Relaxed structures: P-3m1 MgI2(0001) on P21/m HfSe3(001)

5 cells of MgI2(0001) on 4 of HfSe3(001), with [1-100] along [010]; the film is strained by +3.5% and +3.5% in the plane and −2.0% along its normal. The learned potential PET-MAD placed the film on the substrate, for up to three pairs of terminations. DFT then relaxed up to 6 Å on each side of the interface, with the rest of the substrate held and the rest of the film rigid, and the same atoms of each slab alone.

The interface (24 Hf, 30 I, 15 Mg and 72 Se atoms), relaxed in r2SCAN+rVV10:
141
Lattice="-7.4461 0 0 -3.723 -10.7531 0 0 0 60.48" pbc="T T F"
Se -10.245 -8.61 7.683
Se -6.521 -8.61 7.683
Se -6.514 -5.59 7.661
Se -2.791 -5.59 7.661
Se -6.521 -3.234 7.683
Se -2.799 -3.234 7.683
Se -6.514 -0.213 7.661
Se -2.791 -0.213 7.661
Hf -8.38 -9.793 9.283
Hf -4.657 -9.793 9.283
Hf -8.38 -4.417 9.283
Hf -4.657 -4.417 9.283
Se -8.377 -7.104 10.273
Se -4.654 -7.104 10.273
Se -4.654 -1.727 10.273
Se -0.93 -1.727 10.273
Se -10.239 -9.797 11.253
Se -6.516 -9.797 11.253
Se -6.516 -4.42 11.253
Se -2.793 -4.42 11.253
Hf -6.515 -7.108 12.24
Hf -2.792 -7.108 12.24
Hf -6.515 -1.731 12.24
Hf -2.792 -1.731 12.24
Se -8.377 -8.302 13.837
Se -4.654 -8.302 13.837
Se -8.377 -2.925 13.837
Se -4.654 -2.925 13.837
Se -8.377 -5.937 13.869
Se -4.654 -5.937 13.869
Se -4.654 -0.561 13.869
Se -0.931 -0.561 13.869
Se -10.238 -9.74 17.08
Se -6.515 -9.74 17.08
Se -6.515 -7.375 17.112
Se -2.792 -7.375 17.112
Se -6.515 -4.363 17.08
Se -2.792 -4.363 17.08
Se -6.515 -1.999 17.112
Se -2.792 -1.999 17.112
Hf -8.377 -8.569 18.71
Hf -4.654 -8.569 18.71
Hf -8.377 -3.192 18.71
Hf -4.654 -3.192 18.71
Se -8.377 -5.878 19.689
Se -4.654 -5.878 19.689
Se -4.654 -0.501 19.689
Se -0.931 -0.501 19.689
Se -10.238 -8.568 20.676
Se -6.515 -8.568 20.676
Se -6.515 -3.192 20.676
Se -2.792 -3.192 20.676
Hf -6.515 -5.877 21.655
Hf -2.792 -5.877 21.655
Hf -6.515 -0.5 21.655
Hf -2.792 -0.5 21.655
Se -8.377 -10.083 23.285
Se -4.654 -10.083 23.285
Se -8.377 -7.071 23.253
Se -4.654 -7.071 23.253
Se -8.377 -4.706 23.285
Se -4.654 -4.706 23.285
Se -4.654 -1.694 23.253
Se -0.931 -1.694 23.253
Se -10.238 -8.509 26.495
Se -6.515 -8.509 26.495
Se -6.515 -6.144 26.527
Se -2.792 -6.144 26.527
Se -6.515 -3.132 26.495
Se -2.792 -3.132 26.495
Se -6.515 -0.768 26.527
Se -2.792 -0.768 26.527
Hf -8.377 -7.338 28.125
Hf -4.654 -7.338 28.125
Hf -4.654 -1.961 28.125
Hf -0.931 -1.961 28.125
Se -8.376 -10.025 29.103
Se -4.653 -10.025 29.103
Se -8.379 -4.648 29.102
Se -4.652 -4.648 29.102
Se -6.515 -7.338 30.094
Se -2.792 -7.34 30.095
Se -6.515 -1.963 30.094
Se -2.792 -1.962 30.095
Hf -10.238 -10.033 31.07
Hf -6.515 -10.02 31.071
Hf -2.792 -4.65 31.073
Hf -6.515 -4.649 31.068
Se -8.388 -8.851 32.69
Se -4.638 -8.851 32.69
Se -8.372 -5.831 32.683
Se -4.662 -5.831 32.683
Se -8.37 -3.474 32.69
Se -4.656 -3.475 32.69
Se -4.642 -0.455 32.684
Se -0.945 -0.454 32.684
I -6.519 -8.919 36.142
I -2.796 -6.776 36.121
I -6.522 -4.615 36.133
I -2.796 -2.451 36.12
I -6.519 -0.306 36.14
Mg -7.768 -6.766 37.748
Mg -4.039 -4.614 37.733
Mg -7.766 -2.46 37.745
Mg -4.041 -8.913 37.756
Mg -4.04 -0.313 37.755
I -9.006 -8.912 39.371
I -5.282 -6.76 39.363
I -9.011 -4.613 39.357
I -5.281 -2.466 39.362
I -1.559 -0.316 39.371
I -6.522 -8.913 42.862
I -2.799 -6.763 42.862
I -6.522 -4.612 42.862
I -2.799 -2.461 42.862
I -6.522 -0.311 42.862
Mg -4.04 -8.912 44.481
Mg -7.763 -6.761 44.481
Mg -4.04 -4.611 44.481
Mg -7.763 -2.46 44.481
Mg -4.04 -0.31 44.481
I -9.005 -8.911 46.097
I -5.282 -6.761 46.097
I -9.005 -4.61 46.097
I -5.282 -2.459 46.097
I -1.559 -0.309 46.097
I -6.527 -8.917 49.608
I -2.804 -6.766 49.608
I -6.527 -4.616 49.608
I -2.804 -2.465 49.608
I -6.527 -0.315 49.608
Mg -4.046 -8.917 51.223
Mg -7.769 -6.767 51.223
Mg -4.046 -4.616 51.223
Mg -7.769 -2.465 51.223
Mg -4.046 -0.315 51.223
I -9.009 -8.915 52.829
I -5.286 -6.764 52.829
I -9.009 -4.614 52.829
I -5.286 -2.463 52.829
I -1.563 -0.312 52.829

The strained slab of P-3m1 MgI2(0001) alone (30 I and 15 Mg atoms), relaxed in r2SCAN+rVV10:
45
Lattice="-7.4461 0 0 -3.723 -10.7531 0 0 0 30.24" pbc="T T F"
I -6.518 -8.914 6.772
I -2.796 -6.766 6.771
I -6.518 -4.614 6.772
I -2.796 -2.463 6.773
I -6.518 -0.313 6.771
Mg -4.035 -8.913 8.381
Mg -7.759 -6.761 8.381
Mg -4.036 -4.611 8.38
Mg -7.758 -2.46 8.381
Mg -4.035 -0.309 8.38
I -9.001 -8.913 9.994
I -5.279 -6.764 9.993
I -9.002 -4.612 9.994
I -5.278 -2.462 9.993
I -1.555 -0.312 9.995
I -6.519 -8.912 13.502
I -2.796 -6.761 13.502
I -6.519 -4.611 13.502
I -2.796 -2.46 13.502
I -6.519 -0.309 13.502
Mg -4.037 -8.911 15.12
Mg -7.76 -6.76 15.12
Mg -4.037 -4.609 15.12
Mg -7.76 -2.459 15.12
Mg -4.037 -0.308 15.12
I -9.002 -8.91 16.737
I -5.279 -6.759 16.737
I -9.002 -4.609 16.737
I -5.279 -2.458 16.737
I -1.556 -0.307 16.737
I -6.524 -8.916 20.248
I -2.801 -6.765 20.248
I -6.524 -4.614 20.248
I -2.801 -2.464 20.248
I -6.524 -0.313 20.248
Mg -4.043 -8.916 21.862
Mg -7.766 -6.765 21.862
Mg -4.043 -4.614 21.862
Mg -7.766 -2.464 21.862
Mg -4.043 -0.313 21.862
I -9.006 -8.913 23.469
I -5.283 -6.763 23.469
I -9.006 -4.612 23.469
I -5.283 -2.461 23.469
I -1.56 -0.311 23.469
